Relaxed structures: Pnma Co2Si(101) on Pna21 BiInO3(100)

3 cells of Co2Si(101) on 2 of BiInO3(100), with [10-1] along [001]; the film is strained by +2.4% and −1.8% in the plane and +0.0% along its normal. The learned potential PET-MAD placed the film on the substrate, for up to three pairs of terminations. DFT then relaxed up to 6 Å on each side of the interface, with the rest of the substrate held and the rest of the film rigid, and the same atoms of each slab alone.

The strained slab of Pnma Co2Si(101) alone (72 Co and 36 Si atoms), relaxed in r2SCAN+rVV10:
108
Lattice="0 8.3225 0 -11.2366 0 0 0 0 25.6" pbc="T T F"
Si -8.303 7.151 7.196
Si -4.557 7.151 7.196
Si -0.812 7.151 7.196
Co -10.175 0.085 7.394
Co -6.43 0.084 7.394
Co -2.684 0.085 7.394
Co -8.303 1.893 7.385
Co -4.557 1.892 7.385
Co -0.812 1.891 7.385
Co -10.175 5.828 7.599
Co -6.43 5.827 7.599
Co -2.684 5.828 7.599
Si -8.303 4.147 7.907
Si -4.558 4.147 7.907
Si -0.812 4.146 7.907
Si -10.176 1.947 8.68
Si -6.43 1.947 8.68
Si -2.685 1.947 8.68
Co -8.303 0.232 9.076
Co -4.557 0.232 9.076
Co -0.812 0.232 9.076
Co -10.176 4.185 9.332
Co -6.43 4.185 9.332
Co -2.685 4.185 9.332
Co -8.303 5.947 9.353
Co -4.557 5.947 9.353
Co -0.812 5.947 9.353
Si -10.175 7.251 9.461
Si -6.43 7.251 9.461
Si -2.684 7.251 9.462
Co -8.303 2.575 9.858
Co -4.558 2.575 9.858
Co -0.812 2.575 9.858
Co -10.176 0.867 10.718
Co -6.43 0.867 10.718
Co -2.685 0.867 10.718
Si -8.303 4.486 11.083
Si -4.558 4.486 11.083
Si -0.812 4.486 11.083
Co -10.176 5.788 11.227
Co -6.43 5.788 11.227
Co -2.685 5.788 11.227
Co -8.303 7.556 11.251
Co -4.557 7.556 11.251
Co -0.812 7.556 11.251
Co -10.176 3.204 11.548
Co -6.43 3.204 11.548
Co -2.685 3.204 11.548
Si -8.303 1.492 11.873
Si -4.558 1.492 11.873
Si -0.812 1.492 11.873
Si -10.176 7.578 12.639
Si -6.43 7.578 12.639
Si -2.685 7.578 12.639
Co -8.303 5.867 12.971
Co -4.557 5.867 12.971
Co -0.812 5.867 12.971
Co -10.176 1.503 13.262
Co -6.431 1.503 13.262
Co -2.685 1.503 13.262
Co -8.303 3.286 13.293
Co -4.558 3.286 13.293
Co -0.812 3.286 13.293
Si -10.175 4.586 13.432
Si -6.43 4.586 13.432
Si -2.684 4.586 13.432
Co -8.303 8.189 13.805
Co -4.557 8.189 13.805
Co -0.811 8.189 13.805
Co -10.176 6.535 14.643
Co -6.43 6.535 14.643
Co -2.685 6.535 14.643
Si -8.303 1.799 15.047
Si -4.557 1.799 15.047
Si -0.812 1.799 15.047
Co -10.176 3.081 15.166
Co -6.431 3.081 15.166
Co -2.685 3.081 15.166
Co -8.304 4.859 15.16
Co -4.558 4.859 15.16
Co -0.813 4.859 15.16
Co -10.176 0.523 15.488
Co -6.43 0.523 15.488
Co -2.685 0.523 15.488
Si -8.302 7.139 15.838
Si -4.557 7.139 15.838
Si -0.811 7.139 15.838
Si -10.175 4.979 16.448
Si -6.429 4.979 16.448
Si -2.684 4.979 16.448
Co -8.303 3.227 16.957
Co -4.558 3.227 16.957
Co -0.812 3.227 16.957
Co -8.303 0.643 17.159
Co -4.558 0.643 17.159
Co -0.812 0.643 17.159
Co -10.175 7.162 17.188
Co -6.429 7.162 17.188
Co -2.684 7.162 17.188
Si -10.175 1.916 17.388
Si -6.43 1.916 17.388
Si -2.684 1.916 17.388
Co -8.302 5.575 17.587
Co -4.556 5.575 17.587
Co -0.811 5.575 17.587
Co -10.175 3.974 18.342
Co -6.429 3.974 18.342
Co -2.684 3.974 18.342
